Relaxed surfaces of BiFeO3 (P63cm)

Miller indices refer to the conventional cell with roughly a = 6.2 Å, c = 12.0 Å. A slab's termination, or an adsorbate's site, needn't be the most stable one. Unless it was free, the lattice is the bulk crystal's, which may come from another functional.

A (10-10) slab (12 Bi, 12 Fe and 36 O atoms), relaxed in r2SCAN+rVV10:
60
Lattice="6.1279 0 0 0 12.1416 0 0 0 23.7382" pbc="T T F"
Bi 3.08 3.404 7.324
Bi 3.045 9.473 7.325
O 5.086 1.753 7.384
O 1.038 7.825 7.384
O 0.917 4.182 7.537
O 5.208 10.253 7.538
O 2.978 5.751 7.673
O 3.147 11.821 7.675
Fe 1.168 6.04 7.873
Fe 4.957 12.111 7.874
O 2.235 1.985 8.759
O 3.891 8.054 8.759
Bi 0.021 2.781 8.974
O 4.276 4.084 8.978
Bi 6.104 8.852 8.975
O 1.851 10.154 8.98
Fe 2.022 0.034 9.167
Fe 4.104 6.104 9.165
O 0.074 0.213 9.441
O 6.052 6.284 9.441
O 3.041 5.982 10.811
O 3.087 12.054 10.812
Bi 3.046 3.177 10.984
Bi 3.081 9.249 10.985
Fe 5.052 0.038 11.103
O 0.901 4.218 11.056
Fe 1.076 6.109 11.101
O 5.228 10.289 11.057
O 4.951 1.92 11.318
O 1.178 7.991 11.317
O 1.886 1.92 12.421
O 4.241 7.991 12.421
Fe 1.988 0.038 12.637
Fe 4.14 6.108 12.636
O 3.964 4.218 12.681
O 2.163 10.288 12.682
Bi 6.111 3.178 12.753
Bi 0.018 9.247 12.754
O 6.105 5.983 12.926
O 0.023 12.053 12.927
O 3.14 0.213 14.297
O 2.99 6.284 14.297
Fe 5.088 0.033 14.573
Fe 1.042 6.105 14.572
Bi 3.088 2.781 14.763
O 1.213 4.083 14.758
Bi 3.043 8.852 14.764
O 4.916 10.155 14.76
O 5.301 1.984 14.979
O 0.829 8.055 14.979
Fe 4.235 6.04 15.864
Fe 1.896 12.111 15.865
O 6.045 5.75 16.063
O 0.086 11.822 16.065
O 3.984 4.182 16.2
O 2.147 10.253 16.202
O 2.026 1.754 16.355
Bi 0.019 3.403 16.413
O 4.105 7.824 16.354
Bi 6.112 9.474 16.414

A (11-20) slab (24 Bi, 24 Fe and 72 O atoms), relaxed in r2SCAN+rVV10:
120
Lattice="10.6767 0 0 0 12.1416 0 0 0 26.1328" pbc="T T F"
O 0 1.753 7.498
O 3.353 10.402 7.452
O 7.324 10.402 7.452
O 3.606 1.799 7.585
O 7.071 1.799 7.585
O 0 10.308 7.652
Fe 3.513 0.022 7.924
Fe 7.164 0.022 7.924
Fe 0 12.107 7.967
Bi 1.767 2.992 8.337
Bi 8.91 2.992 8.337
Bi 1.797 8.961 8.327
Bi 8.88 8.961 8.327
Bi 5.338 3.328 8.395
Bi 5.338 9.438 8.382
O 5.338 11.848 8.648
O 1.76 0.093 8.72
O 8.917 0.093 8.72
O 5.338 5.745 8.868
O 1.794 6.205 8.936
O 8.883 6.205 8.936
O 0 4.105 9.344
O 3.721 8.091 9.357
O 6.956 8.091 9.357
O 3.483 4.015 9.589
O 7.194 4.015 9.589
Fe 0 6.098 9.632
Fe 3.57 6.071 9.598
Fe 7.107 6.071 9.598
O 0 8.135 9.621
O 5.338 1.909 10.147
O 1.914 10.13 10.232
O 8.763 10.13 10.232
O 1.648 2.016 10.344
O 9.029 2.016 10.344
O 5.338 10.155 10.515
Fe 1.777 12.132 10.584
Fe 5.338 12.114 10.577
Fe 8.9 12.132 10.584
Bi 3.577 2.873 11.487
Bi 7.1 2.873 11.487
Bi 0 3.341 11.479
O 3.58 6.33 11.544
O 7.097 6.33 11.544
Bi 3.536 8.828 11.479
Bi 7.141 8.828 11.479
Bi 0 9.301 11.461
O 3.539 0.115 11.58
O 7.137 0.115 11.58
O 0 5.758 11.583
O 0 11.964 11.567
O 5.338 4.201 12.201
O 1.562 7.927 12.332
O 9.115 7.927 12.332
O 2.028 4.162 12.531
O 8.649 4.162 12.531
Fe 1.792 6.049 12.567
Fe 8.885 6.049 12.567
Fe 5.338 6.072 12.565
O 5.338 7.986 12.719
O 0 1.915 13.414
Fe 0 0.001 13.567
O 3.311 10.233 13.602
O 7.366 10.233 13.602
Fe 3.546 12.12 13.566
Fe 7.13 12.12 13.566
O 3.777 1.856 13.801
O 6.9 1.856 13.801
O 0 10.272 13.932
O 1.759 0.26 14.589
O 8.918 0.26 14.589
O 5.338 5.893 14.565
O 1.799 6.186 14.552
O 8.878 6.186 14.552
Bi 1.762 8.944 14.646
Bi 8.915 8.944 14.646
O 5.338 11.829 14.55
Bi 1.803 2.757 14.654
Bi 8.874 2.757 14.654
Bi 5.338 3.231 14.672
Bi 5.338 9.412 14.654
Fe 3.562 6.061 15.549
Fe 7.115 6.061 15.549
O 0 4.085 15.618
Fe 0 6.043 15.556
O 3.69 8.087 15.788
O 6.986 8.087 15.788
O 3.425 4.059 15.901
O 7.252 4.059 15.901
O 0 7.98 15.986
Fe 1.769 0 16.535
Fe 5.338 0.028 16.501
Fe 8.908 0 16.535
O 5.338 2.064 16.512
O 1.856 10.086 16.544
O 8.821 10.086 16.544
O 1.618 2.02 16.776
O 9.059 2.02 16.776
O 5.338 10.176 16.789
O 3.545 0.135 17.196
O 7.132 0.135 17.196
O 0 11.816 17.264
O 3.579 6.164 17.413
O 7.098 6.164 17.413
O 0 5.777 17.485
Bi 0 9.399 17.738
Bi 3.541 2.891 17.806
Bi 7.135 2.891 17.806
Bi 0 3.367 17.751
Bi 3.571 9.063 17.795
Bi 7.106 9.063 17.795
Fe 5.338 6.036 18.166
Fe 1.826 6.093 18.209
Fe 8.851 6.093 18.209
O 5.338 4.237 18.481
O 1.732 7.87 18.548
O 8.944 7.87 18.548
O 5.338 7.824 18.635
O 1.985 4.331 18.681
O 8.691 4.331 18.681

A (21-30) slab (36 Bi, 36 Fe and 108 O atoms), relaxed in r2SCAN+rVV10 with the first 70 atoms held:
180
Lattice="12.1416 0 0 0 16.2542 0 0 0 27.5077" pbc="T T F"
O 7.969 15.579 11.395
O 10.239 5.134 11.476
O 7.969 3.062 11.769
O 10.234 8.487 11.784
Fe 6.064 3.072 12.044
Fe 12.135 8.398 11.953
Bi 3.343 13.862 11.998
O 5.806 13.855 11.993
Bi 9.414 13.862 11.998
O 11.876 13.868 12.004
O 4.163 2.982 12.213
O 1.898 8.407 12.227
O 4.168 6.335 12.521
Fe 12.135 11.871 12.63
O 1.898 12.144 12.602
O 0.209 1.091 12.673
Bi 2.809 1.087 12.67
O 6.279 1.082 12.665
Bi 8.879 1.086 12.669
Fe 6.06 6.548 12.707
O 10.234 11.716 12.742
O 7.976 6.67 12.813
O 1.905 15.237 13.196
O 0.209 4.57 13.344
Bi 2.809 4.566 13.341
O 6.279 4.561 13.336
Bi 8.879 4.565 13.339
O 4.163 10.191 13.268
Fe 12.131 15.359 13.303
O 7.969 9.762 13.408
Fe 6.064 10.035 13.379
O 10.239 15.572 13.488
O 10.234 2.67 13.796
O 7.969 13.499 13.782
Fe 12.135 2.581 13.965
Bi 3.343 8.045 14.011
O 5.806 8.038 14.005
Bi 9.414 8.045 14.011
O 11.876 8.052 14.017
Fe 6.064 13.509 14.057
O 1.898 2.59 14.24
O 4.163 13.42 14.226
O 4.168 0.518 14.534
Fe 12.135 6.054 14.643
O 1.898 6.328 14.614
Fe 6.06 0.731 14.719
O 0.209 11.529 14.686
Bi 2.809 11.525 14.683
O 6.279 11.519 14.678
Bi 8.879 11.523 14.681
O 7.976 0.853 14.826
O 10.234 5.899 14.754
O 1.905 9.42 15.209
O 4.163 4.374 15.28
Fe 12.131 9.542 15.315
O 6.279 14.998 15.349
O 7.969 3.945 15.42
Fe 6.064 4.219 15.392
O 0.209 15.008 15.357
Bi 2.809 15.004 15.353
Bi 8.879 15.002 15.352
O 10.239 9.755 15.501
O 7.969 7.683 15.795
O 10.234 13.107 15.809
Bi 3.343 2.228 16.024
O 5.806 2.221 16.018
Bi 9.414 2.228 16.023
O 11.876 2.235 16.029
Fe 12.135 13.018 15.978
Fe 6.064 7.692 16.069
O 4.251 11.267 7.361
O 7.907 11.148 7.478
Fe 6.101 11.133 7.799
O 7.79 14.482 7.941
Bi 3.487 9.217 7.963
Bi 9.532 9.207 7.991
O 5.762 9.307 8.228
O 4.235 14.599 8.218
O 11.839 9.307 8.259
O 1.801 7.373 8.533
Bi 2.986 12.709 8.543
Bi 9.07 12.74 8.469
Fe 6.033 14.529 8.506
O 4.306 1.678 8.655
O 10.296 7.222 8.719
O 7.837 2.053 8.81
Fe 0.022 7.583 8.919
O 6.068 12.646 8.871
Fe 6.052 1.792 9.134
O 2.069 10.55 9.058
O 0.124 12.635 9.132
Bi 2.775 16.2 9.228
O 4.293 5.541 9.31
Bi 8.831 16.125 9.318
O 7.827 5.129 9.443
Fe 0.049 10.818 9.379
O 10.127 10.762 9.392
O 6.339 16.131 9.522
O 8.071 8.883 9.652
O 0.228 16.119 9.695
Fe 6.04 5.404 9.804
Bi 3.372 3.377 9.935
Bi 9.219 3.384 9.888
O 10.171 14.402 9.872
O 4.077 8.825 10.05
Fe 6.095 8.885 10.077
Fe 0.037 14.264 10.068
O 5.731 3.408 10.164
O 2.063 14.259 10.168
O 11.852 3.236 10.414
O 4.072 12.217 10.425
Bi 2.787 6.803 10.469
Bi 9.003 6.82 10.537
O 8.081 12.522 10.482
O 2.028 1.639 10.572
O 10.052 1.267 10.695
Fe 12.088 1.408 10.714
O 0.183 6.943 10.741
O 6.253 7.036 10.767
Fe 6.08 12.339 10.763
O 1.921 4.775 11.138
O 4.109 16.016 11.105
Bi 2.762 10.336 11.305
Bi 8.917 10.345 11.286
O 0.229 10.402 11.334
O 6.267 10.41 11.312
Fe 12.121 4.787 11.364
Fe 6.025 15.834 11.465
O 4.134 7.604 16.26
O 1.931 13.002 16.367
Fe 0.015 0.262 16.583
O 0.104 5.572 16.587
O 6.247 5.684 16.599
O 3.99 11.02 16.619
Fe 6.025 11.146 16.638
Bi 8.927 5.787 16.788
O 8.097 11.275 16.841
O 10.166 0.068 16.888
O 2.026 0.407 16.893
Bi 2.989 5.773 16.872
O 6.227 9.31 16.986
O 0.269 9.193 17.193
O 4.041 14.651 17.235
O 1.982 3.581 17.318
Fe 12.106 3.74 17.294
Fe 6.068 14.581 17.281
Bi 2.694 9.193 17.422
Bi 8.935 9.225 17.433
O 8.069 14.399 17.429
Fe 12.122 7.205 17.556
O 5.793 12.724 17.64
O 10.134 3.868 17.663
O 10.306 7.366 17.722
O 8.138 1.882 17.913
O 11.813 12.724 17.881
Fe 6.064 1.774 17.953
Bi 3.318 12.662 18.1
Bi 9.406 12.691 18.061
O 1.693 7.198 18.192
Fe 12.133 10.775 18.246
O 6.056 16.211 18.217
O 4.033 1.982 18.307
Fe 6.054 5.015 18.436
O 0.062 16.218 18.474
O 4.239 5.199 18.599
O 10.355 10.527 18.587
O 1.765 10.897 18.636
O 7.873 5.424 18.815
Bi 3.087 16.132 18.826
Fe 0.038 14.346 18.884
Bi 9.111 16.123 18.871
O 6.381 3.287 19.068
O 0.283 3.31 19.151
O 1.832 14.241 19.175
Bi 8.712 3.415 19.346
Bi 2.602 3.326 19.38
O 10.419 14.418 19.431
Fe 12.113 1.475 19.547
O 10.303 1.431 19.844
O 1.818 1.339 20.007
